Relaxed structures: I4/mmm In(110) on Pmn21 WTe2(001)

12 cells of In(110) on 6 of WTe2(001), with [2-2-1] along [100]; the film is strained by +2.2% and −2.7% in the plane and +0.8% along its normal. The learned potential PET-MAD placed the film on the substrate, for up to three pairs of terminations. DFT then relaxed up to 6 Å on each side of the interface, with the rest of the substrate held and the rest of the film rigid, and the same atoms of each slab alone.

The interface (In60Te48W24), relaxed in r2SCAN+rVV10:
132
Lattice="-10.4899 0 0 -3.4966 -12.5588 0 0 0 38.4" pbc="T T F"
Te -12.23 -10.681 7.371
Te -8.733 -10.681 7.371
Te -5.237 -10.681 7.371
Te -8.733 -4.402 7.371
Te -5.237 -4.402 7.371
Te -1.74 -4.402 7.371
Te -10.486 -7.57 7.978
Te -6.99 -7.57 7.978
Te -3.493 -7.57 7.978
Te -10.486 -1.291 7.978
Te -6.99 -1.291 7.978
Te -3.493 -1.291 7.978
W -10.483 -10.053 9.346
W -6.987 -10.053 9.346
W -3.49 -10.053 9.346
W -10.483 -3.774 9.346
W -6.987 -3.774 9.346
W -3.49 -3.774 9.346
W -12.24 -12.286 9.558
W -8.743 -12.286 9.558
W -5.247 -12.286 9.558
W -8.743 -6.007 9.558
W -5.247 -6.007 9.558
W -1.75 -6.007 9.558
Te -12.242 -8.496 10.913
Te -8.746 -8.496 10.913
Te -5.249 -8.496 10.913
Te -8.746 -2.216 10.913
Te -5.249 -2.216 10.913
Te -1.753 -2.216 10.913
Te -10.49 -11.664 11.535
Te -6.993 -11.664 11.535
Te -3.497 -11.664 11.535
Te -10.49 -5.384 11.535
Te -6.993 -5.384 11.535
Te -3.497 -5.384 11.535
Te -10.487 -8.182 14.587
Te -7.013 -8.173 14.58
Te -3.501 -8.155 14.579
Te -10.516 -1.863 14.593
Te -3.444 -1.854 14.582
Te -7.021 -1.887 14.668
Te -12.268 -11.264 15.2
Te -5.227 -11.253 15.168
Te -8.765 -4.966 15.195
Te -5.234 -4.956 15.194
Te -1.742 -4.973 15.214
Te -8.762 -11.338 15.284
W -5.254 -8.763 16.549
W -12.24 -8.763 16.56
W -8.744 -8.788 16.57
W -8.861 -2.496 16.606
W -5.145 -2.456 16.557
W -1.727 -2.492 16.605
W -7.015 -6.531 16.741
W -3.52 -6.533 16.749
W -10.491 -6.55 16.759
W -10.517 -0.273 16.811
W -7.189 -0.275 16.812
W -3.347 -0.265 16.779
Te -10.529 -10.333 18.114
Te -6.978 -10.336 18.085
Te -3.516 -10.323 18.092
Te -10.516 -4.106 18.148
Te -3.521 -4.073 18.12
Te -6.998 -4.034 18.052
Te -8.74 -7.153 18.729
Te -12.254 -7.146 18.72
Te -5.266 -7.141 18.715
Te -5.257 -0.821 18.67
Te -8.812 -0.933 18.837
Te -1.739 -0.88 18.822
In -4.045 -10.225 21.236
In -7.075 -9.982 21.209
In -7.09 -3.961 21.167
In -10.1 -9.827 21.25
In -4.036 -4.483 21.3
In -10.085 -3.968 21.263
In -3.33 -7.362 21.858
In -6.986 -6.98 21.927
In -10.537 -6.883 21.899
In -2.088 -2.255 21.938
In -12.136 -11.946 21.983
In -5.337 -1.495 22.047
In -6.731 -12.12 23.559
In -7.921 -1.978 23.846
In -0.31 -0.744 24.024
In -9.873 -11.548 24.204
In -5.8 -9.148 24.208
In -8.984 -8.421 24.209
In -5.014 -6.033 24.241
In -8.239 -5.173 24.217
In -11.298 -4.064 24.233
In -13.218 -10.164 24.294
In -12.229 -7.14 24.426
In -4.011 -3.06 24.445
In -11.944 -12.463 26.589
In -4.66 -11.416 26.589
In -7.865 -10.37 26.589
In -11.07 -9.323 26.589
In -3.786 -8.277 26.589
In -6.991 -7.23 26.589
In -10.196 -6.184 26.589
In -2.911 -5.137 26.589
In -6.117 -4.09 26.589
In -9.322 -3.044 26.589
In -2.037 -1.997 26.589
In -5.242 -0.951 26.589
In -6.701 -12.471 28.92
In -9.906 -11.424 28.92
In -13.111 -10.377 28.92
In -5.827 -9.331 28.92
In -9.032 -8.284 28.92
In -12.237 -7.238 28.92
In -4.953 -6.191 28.92
In -8.158 -5.145 28.92
In -11.363 -4.098 28.92
In -4.079 -3.051 28.92
In -7.284 -2.005 28.92
In -10.489 -0.958 28.92
In -11.945 -12.467 31.275
In -4.661 -11.421 31.275
In -7.866 -10.374 31.275
In -11.071 -9.327 31.275
In -3.787 -8.281 31.275
In -6.992 -7.234 31.275
In -10.197 -6.188 31.275
In -2.913 -5.141 31.275
In -6.118 -4.095 31.275
In -9.323 -3.048 31.275
In -2.038 -2.001 31.275
In -5.243 -0.955 31.275

The strained slab of I4/mmm In(110) alone (In60), relaxed in r2SCAN+rVV10:
60
Lattice="-10.4899 0 0 -3.4966 -12.5588 0 0 0 22.4" pbc="T T F"
In -11.839 -12.377 6.439
In -4.554 -11.331 6.439
In -7.759 -10.284 6.439
In -10.964 -9.238 6.439
In -3.68 -8.191 6.439
In -6.885 -7.145 6.439
In -10.09 -6.098 6.439
In -2.806 -5.051 6.439
In -6.011 -4.005 6.439
In -9.216 -2.958 6.439
In -1.932 -1.912 6.439
In -5.137 -0.865 6.439
In -6.593 -12.378 8.815
In -9.799 -11.332 8.815
In -13.004 -10.285 8.815
In -5.719 -9.239 8.815
In -8.925 -8.192 8.815
In -12.13 -7.146 8.815
In -4.845 -6.099 8.815
In -8.05 -5.052 8.815
In -11.255 -4.006 8.815
In -3.971 -2.959 8.815
In -7.176 -1.913 8.815
In -10.381 -0.866 8.815
In -11.837 -12.377 11.2
In -4.553 -11.331 11.2
In -7.758 -10.284 11.2
In -10.963 -9.238 11.2
In -3.678 -8.191 11.2
In -6.884 -7.144 11.2
In -10.089 -6.098 11.2
In -2.804 -5.051 11.2
In -6.01 -4.005 11.2
In -9.215 -2.958 11.2
In -1.93 -1.911 11.2
In -5.135 -0.865 11.2
In -6.594 -12.385 13.531
In -9.799 -11.338 13.531
In -13.004 -10.292 13.531
In -5.72 -9.245 13.531
In -8.925 -8.198 13.531
In -12.13 -7.152 13.531
In -4.846 -6.105 13.531
In -8.051 -5.059 13.531
In -11.256 -4.012 13.531
In -3.971 -2.966 13.531
In -7.177 -1.919 13.531
In -10.382 -0.873 13.531
In -11.838 -12.381 15.886
In -4.554 -11.335 15.886
In -7.759 -10.288 15.886
In -10.964 -9.242 15.886
In -3.679 -8.195 15.886
In -6.885 -7.148 15.886
In -10.09 -6.102 15.886
In -2.805 -5.055 15.886
In -6.01 -4.009 15.886
In -9.216 -2.962 15.886
In -1.931 -1.916 15.886
In -5.136 -0.869 15.886
